Relaxed crystal structures

Na5CoO2(CO3) (Pmm2), relaxed in r2SCAN:
{"group": "Pmm2", "cell": {"a": 4.44, "b": 8.234, "c": 4.834}, "sites": [["Na", "1a", 0, 0, 0], ["Na", "2g", 0, 0.2826, 0.4623], ["Na", "2h", 0.5, 0.26, 0.9708], ["Co", "1b", 0, 0.5, 0.9599], ["C", "1c", 0.5, 0, 0.538], ["O", "1c", 0.5, 0, 0.8047], ["O", "2g", 0, 0.2884, 0.9597], ["O", "2h", 0.5, 0.1369, 0.4073]]}

Na2CoO3 (Cmcm), relaxed in r2SCAN:
{"group": "Cmcm", "cell": {"a": 10.581, "b": 5.857, "c": 5.497}, "sites": [["Na", "8g", 0.1547, 0.2652, 0.25], ["Co", "4c", 0, 0.7996, 0.25], ["O", "4a", 0, 0, 0], ["O", "8g", 0.1415, 0.6503, 0.25]]}

KNa3Co2O6 (P1), relaxed in r2SCAN:
{"group": "P1", "cell": {"a": 6.295, "b": 6.277, "c": 5.297, "alpha": 89.65, "beta": 89.65, "gamma": 59.92}, "sites": [["K", "1a", 0.839, 0.483, 0], ["Na", "1a", 0.519, 0.1578, 0.0115], ["Na", "1a", 0.1784, 0.4991, 0.5102], ["Na", "1a", 0.48, 0.8375, 0.5092], ["Co", "1a", 0.8361, 0.1462, 0.5274], ["Co", "1a", 0.1652, 0.8329, 0.0255], ["O", "1a", 0.8941, 0.0556, 0.8566], ["O", "1a", 0.0959, 0.8939, 0.3613], ["O", "1a", 0.8343, 0.4266, 0.4934], ["O", "1a", 0.5621, 0.1567, 0.4455], ["O", "1a", 0.2175, 0.5411, 0.9516], ["O", "1a", 0.4099, 0.877, 0.9497]]}

Na2CoO3 (Cc), relaxed in r2SCAN:
{"group": "Cc", "cell": {"a": 5.703, "b": 10.981, "c": 5.443, "beta": 100.01}, "sites": [["Co", "4a", 0, 0.0802, 0], ["Na", "4a", 1.0066, 0.4127, 1.0157], ["Na", "4a", 0.0114, 0.7616, 0.0011], ["O", "4a", 0.1059, 0.048, 0.3306], ["O", "4a", 0.1187, 0.2187, 0.9232], ["O", "4a", 0.6899, 0.0849, 0.9309]]}

Na2CoO3 (Cmcm), relaxed in r2SCAN:
{"group": "Cmcm", "cell": {"a": 8.983, "b": 6.035, "c": 5.26}, "sites": [["Na", "8g", 0.1707, 0.6553, 0.25], ["Co", "4c", 0, 0.084, 0.25], ["O", "4c", 0, 0.3729, 0.25], ["O", "8e", 0.1362, 0, 0]]}
